Relaxed point defects in Sb2Te3 (R-3m)

Each is one defect in a periodic cell, named by the atoms that it adds and removes. Nearby atoms may have rearranged, and its site needn't be the most stable one. Unless it was free, the lattice is the bulk crystal's, which may come from another functional.

One interstitial H atom (HSb20Te30, charge +1), relaxed in r2SCAN+rVV10:
51
Lattice="10.7092 -3.7098 0 -4.2837 2.4732 -10.3329 0 14.8392 0" pbc="T T T"
Te -0.024 2.479 -10.324
Te 6.406 6.16 -10.316
Te -0.013 9.906 -10.314
Te 4.269 9.904 -10.303
Te -2.153 13.61 -10.32
Te 2.128 13.613 -10.322
Te 6.404 13.608 -10.332
Sb 6.412 8.498 -8.47
Sb 2.126 1.232 -8.351
Sb 6.39 1.253 -8.372
Sb -0.037 4.927 -8.361
Sb 4.252 4.904 -8.338
Sb -2.134 8.623 -8.341
Sb 2.141 8.72 -8.265
Sb -0.034 12.378 -8.347
Sb 4.252 12.411 -8.347
Sb -2.144 16.094 -8.321
Te 4.271 7.394 -6.666
Te -2.179 11.113 -6.671
Te 4.247 0.04 -6.635
Te -2.195 3.742 -6.644
Te 2.091 3.725 -6.64
Te 6.383 3.715 -6.646
Te -0.026 7.41 -6.638
Te 6.377 11.107 -6.646
Te 2.103 11.178 -6.609
Te -0.04 14.867 -6.63
H 6.401 12.39 -5.129
Te 6.431 -1.2 -3.679
Te 0.006 2.44 -3.706
Te 2.126 6.215 -3.678
Te 6.422 6.197 -3.671
Te 0.011 9.898 -3.677
Te 4.295 9.875 -3.669
Te 8.573 9.87 -3.687
Te 2.145 13.595 -3.685
Te 4.28 2.514 -3.649
Te 8.536 2.524 -3.649
Sb 8.563 -2.504 -1.97
Sb 2.134 1.251 -1.966
Sb -0.037 4.908 -2.045
Sb 4.226 5.007 -1.971
Sb 8.559 5.014 -1.977
Sb 6.414 8.662 -1.956
Sb -0.02 12.384 -1.977
Sb 4.249 12.367 -1.99
Sb 6.386 1.438 -1.854
Sb 2.134 8.695 -1.943
Te 8.542 0.007 -0.011
Te 2.113 3.716 -0.007
Te 6.405 3.753 -0.007

One interstitial H atom (HSb20Te30, charge -1), loosely relaxed in r2SCAN+rVV10:
51
Lattice="10.7092 -3.7098 0 -4.2837 2.4732 -10.3329 0 14.8392 0" pbc="T T T"
Te -0.09 2.481 -10.325
Te 4.247 2.507 -10.309
Te -0.031 9.897 -10.315
Te 4.291 9.888 -10.274
H 6.284 7.398 -9.179
Sb 2.101 1.275 -8.432
Sb 6.368 1.254 -8.42
Sb -0.065 4.952 -8.417
Sb -2.154 8.62 -8.405
Sb 2.127 8.676 -8.364
Sb -0.024 12.373 -8.36
Sb 4.242 4.958 -8.313
Sb -2.211 16.07 -8.262
Sb 4.301 12.412 -8.239
Sb 6.39 8.809 -8.092
Te 4.178 0.122 -6.674
Te 6.367 3.72 -6.673
Te -2.176 3.755 -6.697
Te 2.084 3.764 -6.68
Te -0.085 7.472 -6.662
Te -2.183 11.101 -6.661
Te 4.215 7.513 -6.551
Te 2.09 11.148 -6.643
Te -0.053 14.853 -6.629
Te 6.348 11.594 -6.329
Te -0.016 2.228 -3.882
Te 2.152 6.115 -3.818
Te 6.374 -1.187 -3.665
Te 4.263 2.461 -3.674
Te 8.495 2.477 -3.718
Te 6.42 6.151 -3.698
Te -0.014 9.872 -3.681
Te 4.306 9.859 -3.678
Te 8.539 9.86 -3.659
Te 2.137 13.492 -3.677
Sb -0.032 4.905 -2.199
Sb 2.053 1.19 -2.067
Sb 8.541 -2.485 -2.017
Sb 4.253 4.934 -2.001
Sb 8.537 4.92 -1.977
Sb 2.084 8.613 -2.008
Sb 6.415 8.654 -1.962
Sb 6.349 1.219 -1.923
Sb -0.024 12.332 -1.927
Sb 4.234 12.309 -1.908
Te -0.012 7.094 -0.31
Te 2.088 3.672 -0.048
Te 6.389 3.749 -0.009
Te 2.064 11.056 -0.001
Te 6.41 11.124 -0.01
Te 10.663 11.124 -0.014

One interstitial H atom (HSb20Te30, atomic moments summing to 0.6 μB), relaxed in r2SCAN+rVV10:
51
Lattice="10.7092 -3.7098 0 -4.2837 2.4732 -10.3329 0 14.8392 0" pbc="T T T"
Te -0.03 9.882 -10.319
Te 4.287 9.891 -10.275
Te -2.197 13.576 -10.309
Te 2.119 13.597 -10.32
H 6.368 7.481 -9.362
Sb 6.369 1.243 -8.405
Sb 2.1 1.262 -8.393
Sb 4.236 4.92 -8.368
Sb -0.055 4.956 -8.407
Sb -2.166 8.607 -8.391
Sb 2.123 8.664 -8.366
Sb -0.034 12.363 -8.362
Sb 4.251 12.416 -8.274
Sb -2.195 16.1 -8.28
Sb 6.402 8.84 -8.099
Te 4.184 0.089 -6.65
Te 6.366 3.715 -6.681
Te -2.188 3.765 -6.669
Te 2.074 3.752 -6.668
Te -0.064 7.446 -6.661
Te -2.194 11.107 -6.663
Te 4.254 7.443 -6.638
Te 2.089 11.141 -6.637
Te -0.056 14.847 -6.639
Te 6.347 11.491 -6.382
Te -0.02 2.299 -3.812
Te 6.379 -1.217 -3.688
Te 4.251 2.462 -3.686
Te 8.508 2.484 -3.704
Te 2.131 6.158 -3.742
Te 6.416 6.165 -3.681
Te 4.29 9.844 -3.663
Te 8.542 9.831 -3.667
Te -0.012 9.866 -3.674
Te 2.135 13.523 -3.681
Sb -0.05 4.884 -2.171
Sb 8.53 -2.506 -2.016
Sb 2.075 1.199 -2.014
Sb 6.356 1.238 -1.961
Sb 4.245 4.938 -1.994
Sb 8.527 4.95 -1.975
Sb 2.1 8.649 -1.971
Sb 6.404 8.648 -1.933
Sb -0.031 12.347 -1.942
Sb 4.227 12.334 -1.948
Te -0.029 7.138 -0.211
Te 4.21 0 -0.005
Te 8.521 -0.009 -0.016
Te 2.088 3.679 -0.04
Te 6.383 3.73 -0.01
Te 10.66 11.119 -0.014

Sn in place of one Sb atom (Sb37SnTe57, charge -1), relaxed in r2SCAN+rVV10:
95
Lattice="-4.2837 9.8928 -10.3329 -14.9929 3.7098 0 -4.2837 12.366 10.3329" pbc="T T T"
Te -4.286 9.892 -10.329
Sb -17.149 12.36 -8.364
Sb -12.859 12.363 -8.361
Sb -8.58 12.367 -8.364
Te -4.284 7.411 -6.675
Te -14.996 11.125 -6.68
Te -10.709 11.132 -6.679
Te -6.431 11.131 -6.679
Te -17.139 14.841 -6.679
Te -12.859 14.832 -6.675
Te -8.569 14.851 -6.665
Te -10.717 13.609 -3.654
Te -8.569 17.318 -3.652
Te -10.71 6.188 -3.647
Te -6.423 6.181 -3.646
Te -17.135 9.896 -3.644
Te -12.853 9.898 -3.646
Te -8.568 9.899 -3.647
Te -4.282 9.899 -3.642
Te -14.988 13.612 -3.647
Te -6.426 13.611 -3.647
Te -17.131 17.32 -3.642
Te -12.86 17.314 -3.641
Sb -12.846 4.955 -1.967
Sb -8.552 4.96 -1.962
Sb -14.987 8.668 -1.959
Sb -10.696 8.672 -1.964
Sb -6.408 8.67 -1.952
Sb -17.119 12.382 -1.954
Sb -12.827 12.382 -1.966
Sb -19.262 16.082 -1.954
Sb -10.713 16.07 -1.964
Sb -6.422 16.084 -1.968
Sb -17.12 19.796 -1.962
Sb -12.851 19.784 -1.968
Sb -8.571 19.793 -1.973
Sb -4.271 4.987 -1.935
Sb -8.537 12.366 -1.941
Sb -14.999 16.072 -1.937
Te -10.711 3.711 0.005
Te -6.428 3.715 0.003
Te -2.147 3.715 0.004
Te -12.852 7.42 0.003
Te -8.566 7.423 0.007
Te -4.286 7.42 -0.012
Te -14.997 11.137 0.01
Te -10.706 11.13 0.001
Te -6.427 11.13 -0.017
Te -17.128 14.842 -0.009
Te -12.846 14.834 0.007
Te -8.566 14.841 -0.001
Te -19.275 18.544 0.008
Te -14.986 18.552 0.007
Te -10.71 18.551 0.004
Te -21.419 22.259 0.005
Te -17.134 22.262 0.008
Te -12.847 22.264 0.007
Sb -15.008 6.178 1.967
Sb -10.715 6.177 1.972
Sb -6.435 6.208 2.001
Sb -17.142 9.913 1.996
Sb -12.855 9.885 1.966
Sb -8.548 9.872 1.996
Sn -4.287 9.892 2.011
Sb -15.024 13.571 2.001
Sb -10.713 13.588 1.969
Sb -6.416 13.582 1.991
Sb -17.17 17.289 1.992
Sb -12.874 17.296 1.965
Sb -8.578 17.297 1.967
Sb -19.283 21.013 1.966
Sb -15.007 21.011 1.969
Sb -10.72 21.009 1.971
Te -10.708 16.065 3.649
Te -6.471 8.629 3.7
Te -14.99 8.653 3.65
Te -10.715 8.658 3.653
Te -17.088 12.339 3.702
Te -12.841 12.364 3.657
Te -8.556 12.354 3.665
Te -19.276 16.135 3.696
Te -15.001 16.066 3.662
Te -6.426 16.071 3.651
Te -17.13 19.784 3.656
Te -12.851 19.778 3.653
Te -14.981 11.132 6.692
Te -10.708 11.134 6.683
Te -6.424 11.134 6.68
Te -17.133 14.842 6.68
Te -12.852 14.845 6.687
Te -8.566 14.836 6.684
Te -19.275 18.569 6.688
Sb -14.984 13.61 8.37
Sb -10.687 13.628 8.369
Sb -6.425 13.623 8.367

One Te vacancy (Sb24Te35), relaxed in r2SCAN+D4:
59
Lattice="12.8622 0 0 2.1437 8.6637 10.4006 -19.2934 -6.1884 10.4006" pbc="T T T"
Te 10.737 1.231 3.626
Te 2.111 1.207 3.691
Te 6.441 1.224 3.673
Te -10.694 -3.702 6.748
Te -6.403 -3.702 6.719
Te -2.108 -3.63 6.739
Te -4.219 0.042 6.746
Te 6.383 3.727 6.72
Te 4.294 -0.026 6.761
Te 2.085 3.661 6.755
Te 10.7 3.666 6.765
Sb -4.206 -4.901 8.347
Sb -12.889 -4.908 8.393
Sb -6.324 -1.235 8.437
Sb -1.937 -0.882 8.392
Sb -0.24 2.127 8.351
Sb -4.376 2.521 8.382
Sb 4.208 2.477 8.393
Sb 2.13 6.102 8.404
Sb 6.414 6.23 8.438
Sb 2.307 -1.33 8.533
Sb 10.716 6.182 8.466
Te -8.598 -2.462 10.322
Te -15.008 -6.173 10.381
Te -10.715 -6.18 10.391
Te -12.882 -2.452 10.443
Te -4.254 -2.458 10.384
Te -6.442 1.232 10.423
Te 2.114 1.243 10.441
Te -2.181 1.268 10.393
Te 0 4.908 10.402
Te 4.276 4.945 10.405
Te 8.568 4.955 10.418
Sb 0.038 7.393 12.241
Sb 8.57 7.419 12.332
Sb -6.326 -3.772 12.368
Sb -14.944 -3.686 12.392
Sb -10.699 -3.733 12.419
Sb -4.373 -0.032 12.416
Sb -0.015 -0.003 12.422
Sb -8.635 0.061 12.367
Sb -6.44 3.705 12.387
Sb 2.114 3.716 12.386
Sb 4.286 7.395 12.38
Sb -2.153 3.772 12.473
Te 2.14 6.226 14.047
Te -15.021 -1.254 14.094
Te -10.722 -1.219 14.081
Te -6.436 -1.243 14.052
Te -8.586 2.481 14.078
Te -4.314 2.481 14.096
Te -0.01 2.5 14.111
Te -2.149 6.206 14.054
Te 6.421 6.198 14.06
Te -15.005 1.235 17.135
Te -6.438 1.188 17.125
Te -10.71 1.244 17.159
Sb -6.385 3.648 18.779
Te -4.278 2.478 20.78

One Sb vacancy (Sb23Te36), relaxed in r2SCAN+D4:
59
Lattice="12.8622 0 0 2.1437 8.6637 10.4006 -19.2934 -6.1884 10.4006" pbc="T T T"
Te 2.145 1.227 3.665
Te 10.726 1.238 3.662
Te 6.431 1.295 3.697
Te -10.728 -3.701 6.748
Te -6.433 -3.711 6.728
Te -2.134 -3.699 6.736
Te -4.282 0.003 6.742
Te 0.001 0.003 6.731
Te 2.137 3.696 6.727
Te 10.723 3.685 6.716
Te 4.285 0.007 6.75
Te 6.434 3.676 6.751
Sb -4.256 -4.973 8.406
Sb -8.59 -4.935 8.41
Sb -6.432 -1.241 8.424
Sb -2.137 -1.237 8.438
Sb 2.138 -1.209 8.443
Sb -0.015 2.502 8.408
Sb 6.468 6.122 8.398
Sb 2.153 6.158 8.373
Sb 10.675 6.224 8.352
Sb -12.872 -4.833 8.537
Sb -4.233 2.408 8.514
Sb 4.249 2.413 8.549
Te -8.574 -2.477 10.395
Te -4.29 -2.476 10.393
Te -12.861 -2.444 10.376
Te -6.437 1.233 10.373
Te -2.119 1.223 10.403
Te 2.115 1.213 10.403
Te 0.006 4.944 10.406
Te 4.3 4.951 10.389
Te 8.561 4.966 10.395
Sb -6.437 3.692 12.336
Sb -6.429 -3.698 12.373
Sb 2.041 3.678 12.438
Sb -0.008 7.446 12.369
Sb 4.282 7.436 12.367
Sb 8.577 7.447 12.351
Sb -15.005 -3.619 12.47
Sb -10.725 -3.595 12.485
Sb -4.18 -0.054 12.482
Sb -8.672 -0.035 12.494
Sb -2.044 3.657 12.458
Te 0.002 2.463 14.038
Te 6.44 6.179 14.034
Te -14.978 -1.231 14.054
Te -10.737 -1.225 14.086
Te -6.426 -1.243 14.087
Te -8.598 2.463 14.093
Te -4.255 2.46 14.089
Te -2.161 6.228 14.055
Te 2.145 6.207 14.055
Te -15.002 1.222 17.105
Te -10.726 1.227 17.104
Te -6.437 1.241 17.106
Te -17.144 2.475 20.796
Te -12.869 2.468 20.778
Te -8.572 2.466 20.772

One Te vacancy (Sb24Te35), relaxed in r2SCAN+rVV10:
59
Lattice="12.8512 0 0 2.1419 8.6563 10.333 -19.2768 -6.183 10.333" pbc="T T T"
Te 10.735 1.225 3.624
Te 2.104 1.205 3.692
Te 6.436 1.221 3.678
Te -10.691 -3.694 6.681
Te -6.401 -3.698 6.65
Te -2.108 -3.62 6.674
Te -4.208 0.036 6.68
Te 4.287 -0.025 6.694
Te 2.075 3.654 6.691
Te 6.381 3.721 6.655
Te 10.697 3.669 6.695
Sb -12.875 -4.907 8.329
Sb -4.208 -4.898 8.289
Sb -1.928 -0.913 8.322
Sb -0.211 2.148 8.286
Sb -4.357 2.513 8.321
Sb 4.213 2.469 8.33
Sb 2.126 6.106 8.34
Sb -6.323 -1.231 8.369
Sb 6.406 6.22 8.372
Sb 10.707 6.177 8.396
Sb 2.285 -1.317 8.474
Te -14.997 -6.168 10.315
Te -10.708 -6.172 10.322
Te -8.591 -2.457 10.258
Te -4.243 -2.453 10.312
Te -2.176 1.261 10.329
Te -0.001 4.898 10.327
Te 4.27 4.941 10.338
Te 8.56 4.95 10.348
Te -12.868 -2.456 10.377
Te -6.437 1.232 10.35
Te 2.109 1.245 10.373
Sb 0.035 7.381 12.174
Sb -6.323 -3.761 12.292
Sb -14.936 -3.69 12.332
Sb -10.686 -3.729 12.35
Sb -4.359 -0.029 12.339
Sb -0.019 -0.001 12.348
Sb -8.624 0.057 12.304
Sb -6.436 3.705 12.316
Sb 2.111 3.713 12.324
Sb 4.282 7.389 12.306
Sb 8.565 7.413 12.264
Sb -2.154 3.759 12.391
Te -15.014 -1.251 14.028
Te -10.712 -1.219 14.015
Te -6.435 -1.241 13.981
Te -8.579 2.481 14.014
Te -4.31 2.479 14.026
Te -0.013 2.497 14.044
Te -2.145 6.199 13.982
Te 2.137 6.225 13.982
Te 6.415 6.192 13.992
Te -14.995 1.233 16.999
Te -10.706 1.244 17.02
Te -6.434 1.191 16.988
Sb -6.386 3.652 18.644
Te -4.274 2.477 20.639
